Relaxed structures from a DFT study of self-trapped holes (a peroxide at charge +2) in amorphous In-Ga-Zn oxide (In:Ga:Zn = 1:3:6)

They can include metastable forms and reference structures, such as a clean host or a free molecule. Learned potentials proposed many of the starting structures, and made any amorphous part.

A periodic cell (Ga21In7O84Zn42, charge +2), relaxed in r2SCAN:
154
Lattice="12.3624 0 0 0 12.3624 0 0 0 12.3624" pbc="T T T"
Zn 10.549 8.243 0.115
Zn 11.254 3.101 0.154
O 4.262 10.844 0.249
Ga 6.502 3.864 0.401
In 2.938 8.113 0.47
Zn 10.665 12.275 0.687
O 7.323 2.255 0.824
Ga 5.623 9.641 0.753
Ga 1.185 0.942 0.896
O 7.283 5.457 0.933
O 8.74 8.348 0.859
Zn 8.545 10.278 1.026
O 2.405 3.6 1.095
Zn 3.456 5.233 1.198
O 0.057 11.818 1.186
O 6.788 10.973 1.309
O 9.903 3.624 1.382
Zn 10.029 5.533 1.4
Zn 6.638 0.502 1.471
O 12.07 5.538 1.464
O 2.857 0.729 1.577
O 5.091 4.152 1.634
O 0.069 2.196 1.709
O 11.653 8.708 1.72
O 9.142 0.455 1.788
Ga 0.454 7.187 1.842
O 4.553 8.551 1.764
O 2.064 9.885 1.758
Ga 3.28 11.311 1.755
Ga 8.817 2.348 1.969
O 2.357 6.645 2.035
Ga 0.285 10.216 2.049
Zn 3.897 2.448 2.108
Zn 0.852 4.156 2.154
Ga 6.181 5.515 2.57
Zn 8.527 7.88 2.717
O 5.548 1.319 2.901
O 6.78 7.201 3.103
O 8.9 9.937 3.232
O 9.61 6.276 3.256
O 4.224 11.125 3.303
O 7.25 4.298 3.488
Ga 12.327 2.022 3.591
Zn 4.189 9.199 3.579
O 8.503 2.01 3.786
O 0.405 7.27 3.764
In 9.059 12.323 3.794
O 12.167 10.408 3.906
Zn 6.6 2.572 4.046
O 3.594 2.977 4.049
O 0.272 3.779 3.998
O 4.874 5.776 4.049
Zn 2.394 6.702 3.957
O 1.287 0.813 4.136
Ga 5.208 12.359 4.22
Ga 8.447 5.303 4.433
Zn 10.436 9.502 4.354
O 10.936 1.197 4.48
Zn 11.152 6.504 4.534
Zn 7.447 9.964 4.567
O 7.023 11.92 4.617
Zn 0.833 8.941 4.72
O 2.765 8.488 4.758
O 5.75 9.134 4.755
Ga 5.941 7.2 4.867
Ga 2.735 1.603 4.996
Ga 3.974 4.485 5.035
Zn 12.219 12.051 5.036
Zn 9.599 2.488 5.409
O 2.48 5.47 5.39
O 9.899 11.267 5.409
O 9.624 4.393 5.493
O 4.128 0.56 5.63
O 7.491 6.392 5.589
O 10.378 8.077 5.572
O 6.688 2.205 5.935
In 0.833 4.364 5.955
O 1.833 2.523 6.318
O 11.823 5.889 6.337
Zn 7.321 0.426 6.46
O 4.926 7.49 6.465
Zn 8.626 7.597 6.525
O 7.77 9.331 6.49
Ga 2.885 8.358 6.626
O 9.305 11.89 6.629
O 0.835 8.957 6.705
O 4.508 4.215 6.87
In 5.666 9.516 6.973
O 0.072 12.024 6.976
Zn 10.118 5.175 7.159
O 9.336 2.006 7.304
Ga 6.074 3.239 7.289
O 3.584 9.933 7.29
In 11.505 7.749 7.487
O 6.138 11.643 7.475
Zn 1.145 1.19 7.619
Zn 4.399 6.093 7.645
Zn 9.075 10.168 7.608
Zn 4.5 0.456 7.729
Zn 10.663 0.642 7.809
Ga 0.268 10.398 7.833
O 9.634 6.896 8.039
O 2.767 7.126 7.972
O 1.137 4.338 8.121
O 7.41 4.262 8.084
Zn 2.864 3.298 8.176
O 10.913 9.731 8.2
O 2.851 1.343 8.47
O 5.541 2.049 8.577
Ga 8.832 3.165 8.63
O 12.052 1.828 8.735
Zn 1.37 6.132 8.663
O 10.195 4.39 8.991
O 5.712 9.251 9.127
Zn 12.029 3.697 9.277
O 5.137 6.106 9.442
O 12.268 7.038 9.428
In 3.285 10.086 9.362
O 1.192 10.23 9.39
Zn 6.423 11.172 9.36
Zn 6.982 5.412 9.544
O 8.435 10.139 9.476
O 10.467 12.142 9.603
O 4.29 11.818 9.747
Zn 9.872 6.303 9.96
Zn 7.393 8.612 9.988
O 8.113 2.368 10.117
O 3.061 3.876 10.128
Ga 10.178 10.376 10.182
Ga 6.193 2.065 10.301
Zn 12.046 0.922 10.432
Zn 3.175 1.163 10.353
O 7.955 6.805 10.373
Zn 4.849 7.794 10.477
Zn 0.642 8.609 10.515
O 6.841 0.161 10.712
Ga 4.388 4.948 10.712
O 3.126 8.629 10.804
In 8.9 0.602 10.893
O 6.055 4.009 10.957
O 11.243 9.24 11.04
O 0.051 4.021 11.22
O 1.404 1.289 11.417
O 4.73 1.701 11.465
Zn 1.871 3.345 11.575
Zn 5.063 12.168 11.582
Zn 12.286 5.911 11.7
O 10.684 1.418 11.765
O 6.245 8.536 11.759
O 10.36 6.332 11.877
O 9.471 11.163 11.929
O 4.039 6.203 11.997
O 0.958 7.499 12.244
Zn 7.528 7.075 12.307

A periodic cell (Ga21In7O84Zn42, charge +2), relaxed in HSE06:
154
Lattice="12.3624 0 0 0 12.3624 0 0 0 12.3624" pbc="T T T"
Zn 10.558 8.241 0.121
Zn 11.249 3.088 0.152
O 4.263 10.855 0.242
Ga 6.497 3.866 0.404
In 2.93 8.118 0.465
Ga 5.61 9.644 0.739
Zn 10.648 12.289 0.693
O 7.322 2.266 0.837
Ga 1.181 0.934 0.903
O 7.275 5.454 0.93
O 8.746 8.35 0.86
Zn 8.526 10.273 1.014
O 2.404 3.611 1.106
Zn 3.458 5.242 1.197
O 0.04 11.825 1.197
O 6.776 10.977 1.281
O 9.908 3.619 1.385
Zn 10.044 5.526 1.411
Zn 6.653 0.506 1.494
O 12.081 5.548 1.473
O 2.849 0.725 1.583
O 5.093 4.163 1.636
O 0.074 2.194 1.712
O 11.674 8.712 1.714
O 2.057 9.902 1.746
Ga 3.284 11.312 1.745
O 9.128 0.463 1.803
Ga 0.465 7.196 1.843
O 4.534 8.57 1.751
Ga 8.811 2.36 1.976
O 2.358 6.66 2.032
Zn 3.89 2.456 2.118
Ga 0.286 10.225 2.052
Zn 0.848 4.154 2.166
Ga 6.193 5.51 2.574
Zn 8.522 7.888 2.719
O 5.551 1.323 2.908
O 6.776 7.197 3.098
O 8.892 9.932 3.249
O 9.614 6.285 3.256
O 4.225 11.131 3.292
O 7.265 4.298 3.486
Ga 12.33 2.019 3.59
Zn 4.201 9.21 3.581
O 8.514 2.018 3.791
O 0.409 7.28 3.76
In 9.049 12.34 3.796
O 12.171 10.411 3.911
O 0.273 3.768 4.009
Zn 2.391 6.717 3.958
O 1.295 0.824 4.14
Zn 6.611 2.572 4.056
O 3.605 2.975 4.062
O 4.894 5.766 4.06
Ga 5.196 0.002 4.213
Ga 8.459 5.306 4.425
Zn 10.43 9.532 4.373
O 10.943 1.188 4.468
Zn 11.159 6.518 4.537
Zn 7.445 9.98 4.593
O 7.013 11.93 4.6
Zn 0.839 8.946 4.721
O 2.772 8.491 4.766
O 5.755 9.126 4.761
Ga 5.953 7.195 4.866
Ga 2.737 1.613 5.003
Ga 3.982 4.487 5.037
Zn 12.241 12.06 5.031
Zn 9.62 2.502 5.408
O 2.477 5.454 5.361
O 9.836 11.299 5.422
O 9.638 4.407 5.486
O 4.119 0.556 5.622
O 7.508 6.396 5.572
O 10.391 8.089 5.573
O 6.685 2.2 5.942
In 0.842 4.369 5.951
O 1.822 2.526 6.315
O 11.841 5.894 6.339
Zn 7.288 0.409 6.448
O 4.954 7.484 6.465
Zn 8.632 7.598 6.517
O 7.767 9.325 6.507
Ga 2.871 8.364 6.63
O 9.279 11.883 6.628
O 0.836 8.961 6.707
O 4.513 4.214 6.867
In 5.664 9.489 6.98
O 0.072 12.018 6.975
Zn 10.137 5.181 7.157
O 9.377 2.028 7.303
Ga 6.071 3.233 7.292
O 3.591 9.911 7.31
In 11.497 7.758 7.479
O 6.121 11.618 7.463
Zn 1.139 1.197 7.618
Zn 4.412 6.098 7.642
Zn 9.073 10.166 7.622
Zn 4.492 0.443 7.733
Zn 10.666 0.641 7.814
Ga 0.267 10.395 7.834
O 2.764 7.104 7.937
O 9.642 6.899 8.029
O 7.405 4.248 8.09
O 1.131 4.335 8.114
Zn 2.854 3.294 8.185
O 10.917 9.732 8.192
O 2.845 1.343 8.467
O 5.543 2.04 8.572
Ga 8.835 3.163 8.625
Zn 1.359 6.134 8.638
O 12.058 1.819 8.752
O 10.192 4.389 8.988
O 5.721 9.236 9.125
Zn 12.027 3.693 9.279
Zn 6.427 11.156 9.341
O 5.131 6.091 9.447
O 12.271 7.059 9.394
In 3.278 10.079 9.368
O 1.196 10.225 9.383
O 8.438 10.127 9.486
Zn 6.971 5.394 9.557
O 10.452 12.139 9.604
O 4.277 11.805 9.731
Zn 9.87 6.295 9.956
Zn 7.392 8.6 9.989
O 8.114 2.357 10.104
O 3.062 3.858 10.141
Ga 10.164 10.384 10.196
Zn 3.177 1.165 10.348
Ga 6.195 2.053 10.292
Zn 12.045 0.917 10.443
O 7.957 6.791 10.37
Zn 4.853 7.782 10.487
Zn 0.614 8.61 10.507
O 6.851 0.153 10.685
Ga 4.384 4.936 10.712
O 3.149 8.641 10.813
In 8.898 0.599 10.88
O 6.048 3.999 10.964
O 11.228 9.251 11.043
O 0.05 4.02 11.225
O 1.404 1.284 11.431
O 4.742 1.684 11.451
Zn 5.072 12.152 11.547
Zn 1.865 3.339 11.589
Zn 12.284 5.904 11.729
O 10.67 1.413 11.759
O 6.248 8.531 11.764
O 10.366 6.334 11.88
O 9.461 11.178 11.931
O 4.023 6.195 11.984
O 0.963 7.502 12.237
Zn 7.542 7.072 12.307

A periodic cell (Ga21In7O84Zn42), relaxed in r2SCAN:
154
Lattice="12.3624 0 0 0 12.3624 0 0 0 12.3624" pbc="T T T"
Zn 10.49 8.31 0.095
Zn 11.258 3.106 0.194
O 4.265 10.812 0.163
Ga 6.558 3.828 0.423
In 2.899 8.134 0.494
Ga 5.606 9.62 0.738
Zn 10.683 12.217 0.721
O 7.367 2.209 0.841
O 8.678 8.389 0.812
Ga 1.19 0.94 0.936
O 7.309 5.442 0.935
O 2.4 3.61 1.133
Zn 8.526 10.345 1.098
Zn 3.456 5.237 1.188
O 6.731 11.018 1.234
O 0.1 11.8 1.164
Zn 6.453 0.539 1.375
O 9.876 3.603 1.398
Zn 9.949 5.527 1.374
O 12.019 5.51 1.459
O 2.869 0.731 1.598
O 5.105 4.138 1.616
O 0.087 2.202 1.745
O 11.645 8.719 1.694
O 2.096 9.888 1.698
Ga 3.323 11.315 1.675
Ga 0.396 7.163 1.834
O 4.538 8.54 1.772
O 9.261 0.403 1.932
Ga 8.867 2.256 1.989
O 2.334 6.628 2.026
Ga 0.321 10.204 2.038
Zn 3.877 2.459 2.143
Zn 0.836 4.172 2.179
Ga 6.154 5.506 2.559
Zn 8.478 7.921 2.68
O 5.521 1.354 2.907
O 6.74 7.185 3.089
O 9.562 6.33 3.185
O 8.805 9.864 3.197
O 4.265 11.126 3.231
O 7.211 4.338 3.541
Ga 0.002 2.02 3.626
Zn 4.155 9.215 3.581
O 8.507 2.054 3.817
O 0.359 7.202 3.754
Zn 2.36 6.668 3.949
O 12.255 10.382 3.86
In 9.102 0.004 3.969
O 0.28 3.79 4.024
O 4.833 5.763 4.04
Zn 6.611 2.582 4.054
O 3.534 2.975 4.068
Ga 5.181 0.009 4.212
O 1.261 0.773 4.169
Zn 10.428 9.557 4.3
Ga 8.398 5.427 4.402
O 10.942 1.291 4.511
Zn 11.093 6.447 4.556
Zn 7.402 9.989 4.56
O 6.996 11.952 4.637
O 2.729 8.462 4.722
Zn 0.778 8.886 4.71
O 5.712 9.137 4.766
Ga 5.895 7.213 4.85
Ga 2.699 1.574 5.025
Ga 3.955 4.472 5.05
Zn 12.07 12.006 5.082
Zn 9.7 2.679 5.313
O 10.091 11.208 5.345
O 9.71 4.61 5.377
O 2.468 5.47 5.413
O 10.371 8.08 5.523
O 4.1 0.545 5.613
O 7.47 6.491 5.598
O 6.649 2.236 5.945
In 0.83 4.356 5.993
O 1.796 2.511 6.34
O 11.869 5.908 6.399
O 4.861 7.468 6.433
Zn 7.187 0.451 6.491
O 7.781 9.46 6.489
Zn 8.604 7.723 6.551
Ga 2.868 8.346 6.594
O 0.811 8.95 6.686
O 4.476 4.193 6.888
In 5.641 9.497 7.021
O 0.071 12.046 7.011
Zn 9.332 10.538 7.079
O 9.747 2.416 7.22
Zn 10.139 5.185 7.169
O 3.535 9.927 7.24
Ga 6.04 3.223 7.328
In 11.46 7.795 7.461
O 5.959 11.585 7.474
Zn 4.357 6.093 7.644
O 8.666 12.289 7.647
Zn 1.104 1.198 7.674
Ga 0.312 10.418 7.825
Zn 4.421 0.364 7.89
Zn 10.515 0.737 7.924
O 9.607 6.92 8.003
O 2.731 7.134 7.965
O 7.409 4.243 8.079
O 10.898 9.803 8.119
Zn 2.853 3.284 8.21
O 1.156 4.338 8.176
O 2.821 1.367 8.515
O 5.555 2.021 8.619
Ga 8.89 3.218 8.619
Zn 1.292 6.17 8.609
O 12.043 1.834 8.835
Zn 7.281 11.471 8.898
O 10.197 4.496 9.062
O 5.487 8.976 9.097
Zn 11.999 3.703 9.304
In 3.358 9.972 9.343
O 5.087 5.942 9.42
O 12.215 7.062 9.415
O 1.232 10.168 9.361
Zn 6.98 5.423 9.514
O 8.448 10.005 9.475
O 10.612 12.087 9.697
O 4.089 11.818 9.765
Zn 9.829 6.369 9.948
Zn 7.213 8.685 10.004
Ga 10.194 10.287 10.012
O 8.213 2.344 10.08
O 3.116 3.676 10.217
Ga 6.282 2.003 10.316
O 7.9 6.831 10.341
Zn 3.222 1.168 10.44
Zn 12.109 0.856 10.491
Zn 4.743 7.635 10.492
Zn 0.67 8.597 10.513
O 6.96 0.117 10.558
Ga 4.423 4.801 10.734
O 3.025 8.546 10.816
In 9.006 0.577 10.906
O 6.116 3.938 10.98
O 11.235 9.213 10.985
O 0.037 4.038 11.249
Zn 5.23 11.941 11.329
O 1.43 1.295 11.471
O 4.9 1.536 11.539
Zn 1.826 3.338 11.621
Zn 12.216 5.927 11.696
O 10.733 1.407 11.832
O 6.156 8.472 11.763
O 10.303 6.367 11.887
O 4.05 6.125 11.952
O 9.471 11.154 11.979
Zn 7.526 7.069 12.273
O 0.924 7.473 12.265

A periodic cell (Ga21In7O84Zn42, charge +1, net moment 1 μB), relaxed in r2SCAN:
154
Lattice="12.3624 0 0 0 12.3624 0 0 0 12.3624" pbc="T T T"
Zn 10.517 8.251 0.108
Zn 11.262 3.081 0.191
O 4.279 10.833 0.213
Ga 6.528 3.818 0.409
In 2.946 8.079 0.436
Ga 5.63 9.62 0.723
Zn 10.626 12.237 0.731
O 7.365 2.212 0.844
O 8.712 8.34 0.821
Ga 1.177 0.919 0.923
O 7.282 5.431 0.922
O 2.403 3.58 1.121
Zn 8.553 10.278 1.079
Zn 3.45 5.208 1.211
O 0.051 11.792 1.151
O 6.776 10.963 1.29
O 9.906 3.598 1.417
Zn 10.005 5.517 1.384
Zn 6.656 0.476 1.522
O 12.073 5.509 1.469
O 2.855 0.71 1.592
O 5.098 4.112 1.624
O 0.075 2.173 1.748
O 4.554 8.539 1.74
O 11.673 8.692 1.68
O 2.086 9.866 1.688
Ga 3.3 11.292 1.716
Ga 0.442 7.165 1.844
O 9.171 0.397 1.935
Ga 8.855 2.29 2.011
O 2.345 6.64 2.025
Ga 0.317 10.198 2.02
Zn 3.898 2.425 2.123
Zn 0.85 4.134 2.181
Ga 6.156 5.491 2.553
Zn 8.492 7.874 2.686
O 5.548 1.32 2.917
O 6.749 7.168 3.086
O 9.582 6.288 3.194
O 8.844 9.82 3.183
O 4.217 11.109 3.281
O 7.216 4.309 3.519
Ga 12.352 2 3.633
Zn 4.163 9.18 3.552
O 8.518 2.048 3.839
O 0.376 7.21 3.764
O 12.241 10.366 3.854
In 9.115 0.006 4.006
O 0.283 3.767 4.024
O 4.835 5.761 4.034
Zn 2.376 6.671 3.953
Zn 6.607 2.566 4.069
O 3.57 2.957 4.059
O 1.265 0.765 4.18
Ga 5.182 12.345 4.215
Zn 10.441 9.497 4.279
Ga 8.409 5.377 4.398
O 10.944 1.262 4.544
Zn 11.116 6.421 4.545
Zn 7.423 9.96 4.514
O 6.994 11.915 4.614
O 2.748 8.461 4.744
Zn 0.805 8.892 4.711
O 5.722 9.121 4.735
Ga 5.902 7.193 4.849
Ga 2.712 1.575 5.012
Ga 3.962 4.464 5.042
Zn 12.095 11.982 5.076
O 10.103 11.131 5.327
Zn 9.667 2.641 5.376
O 9.703 4.567 5.4
O 2.474 5.456 5.4
O 10.372 8.046 5.51
O 4.117 0.548 5.63
O 7.463 6.437 5.585
O 6.699 2.228 5.962
In 0.835 4.351 5.985
O 1.839 2.519 6.339
O 11.865 5.897 6.388
O 7.77 9.406 6.448
Zn 7.196 0.415 6.475
O 4.894 7.482 6.457
Zn 8.605 7.668 6.506
Ga 2.867 8.342 6.616
O 0.819 8.963 6.696
O 4.509 4.22 6.877
In 5.652 9.509 6.95
O 0.089 12.045 7.007
O 9.029 12.301 6.958
Zn 10.14 5.181 7.175
O 9.716 2.422 7.292
Ga 6.074 3.255 7.31
O 3.559 9.909 7.295
Zn 9.184 10.406 7.318
In 11.453 7.791 7.436
O 6.014 11.619 7.469
Zn 1.139 1.199 7.644
Zn 4.372 6.091 7.653
Zn 4.449 0.438 7.785
Zn 10.633 0.759 7.841
Ga 0.272 10.413 7.831
O 9.599 6.922 7.997
O 2.731 7.106 7.958
O 7.415 4.282 8.094
O 10.889 9.787 8.148
Zn 2.861 3.302 8.221
O 1.143 4.331 8.156
O 2.84 1.36 8.509
O 5.534 2.054 8.58
Zn 1.286 6.157 8.616
Ga 8.881 3.26 8.67
O 12.091 1.829 8.816
O 10.22 4.502 9.083
O 5.742 9.226 9.094
Zn 12.016 3.698 9.304
Zn 6.564 11.139 9.282
O 5.141 6.091 9.444
O 12.185 7.054 9.387
In 3.27 10.073 9.366
O 1.17 10.185 9.4
O 8.428 10.161 9.351
Zn 6.999 5.441 9.545
O 10.503 12.156 9.628
O 4.23 11.819 9.764
Zn 9.941 6.37 9.95
Zn 7.458 8.613 9.927
O 8.143 2.348 10.073
Ga 10.147 10.367 10.072
O 3.09 3.853 10.169
Ga 6.209 2.055 10.289
Zn 3.179 1.14 10.398
O 7.992 6.818 10.362
Zn 4.901 7.818 10.424
Zn 12.051 0.89 10.486
Zn 0.57 8.586 10.506
O 6.862 0.15 10.643
Ga 4.413 4.94 10.734
O 3.172 8.598 10.784
In 8.917 0.588 10.893
O 6.086 3.995 10.962
O 11.149 9.198 10.97
O 0.058 3.996 11.255
O 1.413 1.277 11.452
O 4.775 1.673 11.479
Zn 5.125 12.126 11.534
Zn 1.879 3.327 11.595
Zn 12.281 5.875 11.74
O 6.262 8.53 11.728
O 10.674 1.398 11.82
O 10.368 6.329 11.9
O 9.44 11.155 11.937
O 4.052 6.177 12.027
O 0.958 7.479 12.204
Zn 7.524 7.056 12.288

A periodic cell (Ga21In7O84Zn42, charge +1, net moment 1 μB), relaxed in HSE06:
154
Lattice="12.3624 0 0 0 12.3624 0 0 0 12.3624" pbc="T T T"
Zn 10.533 8.243 0.115
Zn 11.259 3.072 0.185
O 4.277 10.847 0.21
Ga 6.516 3.825 0.408
In 2.939 8.086 0.433
Ga 5.616 9.627 0.711
Zn 10.611 12.258 0.736
O 8.723 8.334 0.821
Ga 1.174 0.913 0.925
O 7.359 2.231 0.852
O 7.27 5.43 0.919
O 2.407 3.593 1.123
Zn 8.536 10.263 1.071
Zn 3.454 5.22 1.209
O 0.033 11.804 1.169
O 6.769 10.967 1.259
O 9.91 3.601 1.412
Zn 10.027 5.516 1.395
Zn 6.688 0.478 1.547
O 12.085 5.524 1.473
O 2.846 0.707 1.596
O 5.097 4.125 1.627
O 0.085 2.179 1.744
O 4.535 8.56 1.728
O 11.697 8.696 1.672
O 2.076 9.885 1.681
Ga 3.3 11.295 1.71
Ga 0.457 7.176 1.845
O 9.142 0.419 1.929
Ga 8.84 2.32 2.014
O 2.35 6.653 2.026
Ga 0.313 10.209 2.029
Zn 3.892 2.433 2.13
Zn 0.853 4.142 2.181
Ga 6.169 5.486 2.558
Zn 8.49 7.875 2.69
O 5.553 1.322 2.919
O 6.743 7.167 3.079
O 9.591 6.292 3.201
O 8.832 9.81 3.196
O 4.222 11.117 3.27
O 7.236 4.306 3.51
Ga 0.004 2.011 3.626
Zn 4.175 9.194 3.557
O 8.524 2.059 3.838
O 0.386 7.228 3.762
O 12.232 10.374 3.86
In 9.107 0.032 3.981
O 0.302 3.769 4.026
O 4.859 5.749 4.046
Zn 2.372 6.691 3.959
Zn 6.614 2.569 4.074
O 3.583 2.953 4.071
O 1.268 0.779 4.184
Ga 5.176 12.351 4.207
Zn 10.418 9.54 4.321
Ga 8.427 5.367 4.393
O 10.95 1.285 4.517
Zn 11.127 6.453 4.549
Zn 7.422 9.975 4.538
O 6.993 11.926 4.593
Zn 0.809 8.909 4.713
O 5.727 9.114 4.74
Ga 5.918 7.189 4.847
O 2.753 8.472 4.755
Ga 2.713 1.582 5.016
Ga 3.97 4.465 5.042
Zn 12.086 12.004 5.069
O 10.077 11.21 5.323
Zn 9.691 2.643 5.38
O 9.707 4.564 5.409
O 2.477 5.445 5.377
O 10.387 8.064 5.527
O 4.109 0.541 5.619
O 7.482 6.432 5.565
O 6.685 2.215 5.962
In 0.847 4.36 5.977
O 1.831 2.524 6.334
O 11.879 5.902 6.387
Zn 7.183 0.396 6.457
O 4.926 7.478 6.456
Zn 8.616 7.65 6.496
O 7.763 9.381 6.463
Ga 2.847 8.356 6.622
O 0.821 8.969 6.702
O 4.516 4.218 6.872
In 5.649 9.484 6.956
O 0.082 12.042 7.008
O 9.017 12.23 6.971
Zn 10.155 5.19 7.173
O 9.697 2.375 7.293
Ga 6.071 3.245 7.307
O 3.569 9.892 7.316
In 11.453 7.795 7.442
Zn 9.146 10.347 7.404
O 6.015 11.594 7.458
Zn 1.132 1.206 7.64
Zn 4.386 6.097 7.644
Zn 4.451 0.426 7.778
Zn 10.646 0.732 7.834
Ga 0.263 10.412 7.833
O 2.734 7.093 7.928
O 9.611 6.923 7.998
O 1.137 4.329 8.144
O 7.411 4.261 8.097
Zn 2.852 3.296 8.224
O 10.895 9.776 8.159
O 2.838 1.354 8.498
O 5.539 2.044 8.573
Zn 1.29 6.154 8.596
Ga 8.878 3.239 8.655
O 12.092 1.823 8.824
O 10.212 4.483 9.066
O 5.754 9.212 9.093
Zn 12.017 3.693 9.302
Zn 6.549 11.123 9.276
O 5.132 6.081 9.445
O 12.204 7.069 9.365
In 3.258 10.074 9.371
O 8.435 10.142 9.385
O 1.173 10.192 9.392
Zn 6.981 5.412 9.556
O 10.486 12.152 9.632
O 4.226 11.805 9.749
Zn 9.921 6.343 9.949
Zn 7.448 8.596 9.939
O 8.14 2.342 10.069
Ga 10.142 10.377 10.115
O 3.085 3.843 10.173
Ga 6.211 2.044 10.279
Zn 3.181 1.138 10.384
O 7.982 6.796 10.36
Zn 4.897 7.81 10.429
Zn 12.047 0.891 10.489
Zn 0.559 8.59 10.502
O 6.871 0.142 10.625
Ga 4.402 4.934 10.73
O 3.186 8.618 10.793
In 8.913 0.588 10.884
O 6.072 3.988 10.965
O 11.158 9.219 10.992
O 0.058 3.998 11.255
O 1.413 1.272 11.458
O 4.78 1.662 11.458
Zn 5.128 12.12 11.512
Zn 1.872 3.322 11.603
O 6.26 8.525 11.734
O 10.662 1.398 11.811
Zn 12.283 5.876 11.753
O 10.375 6.329 11.895
O 9.434 11.168 11.943
O 4.034 6.175 12.011
O 0.97 7.48 12.2
Zn 7.53 7.055 12.29

A periodic cell (Ga21In7O84Zn42, charge +1, net moment 1 μB), relaxed in HSE06:
154
Lattice="12.3624 0 0 0 12.3624 0 0 0 12.3624" pbc="T T T"
Zn 10.512 8.267 0.106
Zn 11.256 3.075 0.203
O 4.289 10.828 0.179
Ga 6.571 3.829 0.43
In 2.923 8.117 0.465
Ga 5.621 9.623 0.722
Zn 10.665 12.217 0.706
Ga 1.192 0.933 0.941
O 7.368 2.206 0.86
O 7.346 5.429 0.941
O 8.721 8.354 0.863
O 2.419 3.624 1.138
Zn 8.53 10.301 1.067
O 0.087 11.802 1.145
Zn 3.488 5.243 1.205
O 6.757 10.992 1.256
Zn 6.523 0.508 1.44
O 9.899 3.577 1.434
Zn 9.971 5.496 1.416
O 12.042 5.54 1.488
O 2.861 0.713 1.604
O 5.135 4.15 1.631
O 0.101 2.201 1.744
O 4.544 8.551 1.742
O 11.684 8.727 1.661
O 2.092 9.884 1.682
Ga 3.32 11.3 1.676
Ga 0.437 7.192 1.824
O 9.248 0.385 1.926
Ga 8.864 2.246 2.006
O 2.344 6.645 2.014
Ga 0.327 10.218 2.03
Zn 3.877 2.458 2.143
Zn 0.851 4.175 2.183
Ga 6.204 5.495 2.573
Zn 8.503 7.895 2.729
O 5.51 1.336 2.903
O 6.753 7.181 3.095
O 8.822 9.872 3.233
O 4.249 11.111 3.234
O 9.591 6.284 3.264
O 7.257 4.319 3.536
Ga 12.355 2.034 3.624
Zn 4.193 9.2 3.564
O 0.397 7.282 3.737
O 8.479 1.988 3.818
Zn 2.364 6.699 3.942
O 12.25 10.409 3.856
In 9.075 12.318 3.945
Zn 6.596 2.58 4.034
O 0.282 3.794 4.019
O 3.559 2.981 4.078
O 4.881 5.74 4.068
Ga 5.147 0.002 4.197
O 1.253 0.798 4.183
Zn 10.438 9.617 4.344
O 10.939 1.284 4.498
Ga 8.432 5.355 4.464
Zn 11.137 6.556 4.524
Zn 7.389 9.988 4.564
O 6.963 11.942 4.63
O 2.765 8.47 4.737
Zn 0.843 8.956 4.703
O 5.725 9.107 4.776
Ga 5.924 7.186 4.861
Ga 2.699 1.599 5.019
Ga 3.958 4.481 5.061
Zn 12.079 12.036 5.077
Zn 9.65 2.551 5.356
O 2.466 5.473 5.38
O 10.064 11.264 5.397
O 9.588 4.431 5.524
O 10.372 8.128 5.541
O 4.081 0.542 5.606
O 7.508 6.483 5.6
O 6.601 2.262 5.926
In 0.827 4.388 5.966
O 1.792 2.544 6.321
O 11.825 5.916 6.324
O 4.898 7.461 6.449
Zn 7.037 0.465 6.455
Zn 8.608 7.737 6.545
O 7.781 9.478 6.502
Ga 2.89 8.329 6.597
O 0.817 8.965 6.683
O 4.473 4.214 6.906
In 5.639 9.471 7.009
O 0.074 12.057 7.037
Zn 9.312 10.536 7.113
Zn 10.12 5.226 7.168
O 9.534 2.037 7.273
Ga 6.03 3.236 7.328
O 3.546 9.897 7.271
In 11.461 7.81 7.433
O 5.925 11.568 7.469
Zn 1.144 1.238 7.651
Zn 4.395 6.106 7.676
O 8.514 12.332 7.659
Ga 0.319 10.404 7.832
Zn 4.395 0.386 7.882
Zn 10.734 0.655 7.928
O 9.621 6.94 8.008
O 2.747 7.116 7.952
O 7.421 4.202 8.095
O 1.126 4.364 8.138
O 10.901 9.829 8.112
Zn 2.847 3.344 8.219
O 2.833 1.425 8.514
O 5.584 2 8.595
Ga 8.866 3.132 8.619
Zn 1.308 6.18 8.615
O 12.093 1.846 8.84
O 10.19 4.394 8.971
Zn 7.049 11.37 9.006
O 5.593 9.068 9.095
Zn 12.019 3.72 9.311
O 5.146 5.991 9.446
O 12.194 7.065 9.35
In 3.342 9.975 9.351
O 1.222 10.142 9.375
O 8.446 10.065 9.396
Zn 7.016 5.39 9.543
O 4.065 11.819 9.743
O 10.585 12.107 9.679
Zn 9.89 6.389 9.942
Zn 7.307 8.644 9.966
Ga 10.17 10.315 10.023
O 8.185 2.332 10.113
O 3.092 3.802 10.202
Ga 6.253 2.016 10.311
O 7.953 6.816 10.344
Zn 3.184 1.164 10.421
Zn 12.099 0.898 10.514
Zn 4.841 7.696 10.494
Zn 0.598 8.582 10.502
O 6.926 0.116 10.592
Ga 4.436 4.863 10.747
O 3.129 8.564 10.818
In 8.973 0.569 10.895
O 11.152 9.157 10.94
O 6.108 3.95 10.993
O 0.04 4.018 11.26
Zn 5.163 11.995 11.345
O 1.428 1.309 11.481
O 4.844 1.576 11.486
Zn 1.854 3.351 11.625
O 10.699 1.397 11.818
Zn 12.236 5.888 11.766
O 6.242 8.498 11.759
O 10.328 6.329 11.891
O 9.463 11.146 11.939
O 4.079 6.156 11.988
O 0.949 7.472 12.221
Zn 7.564 7.061 12.284
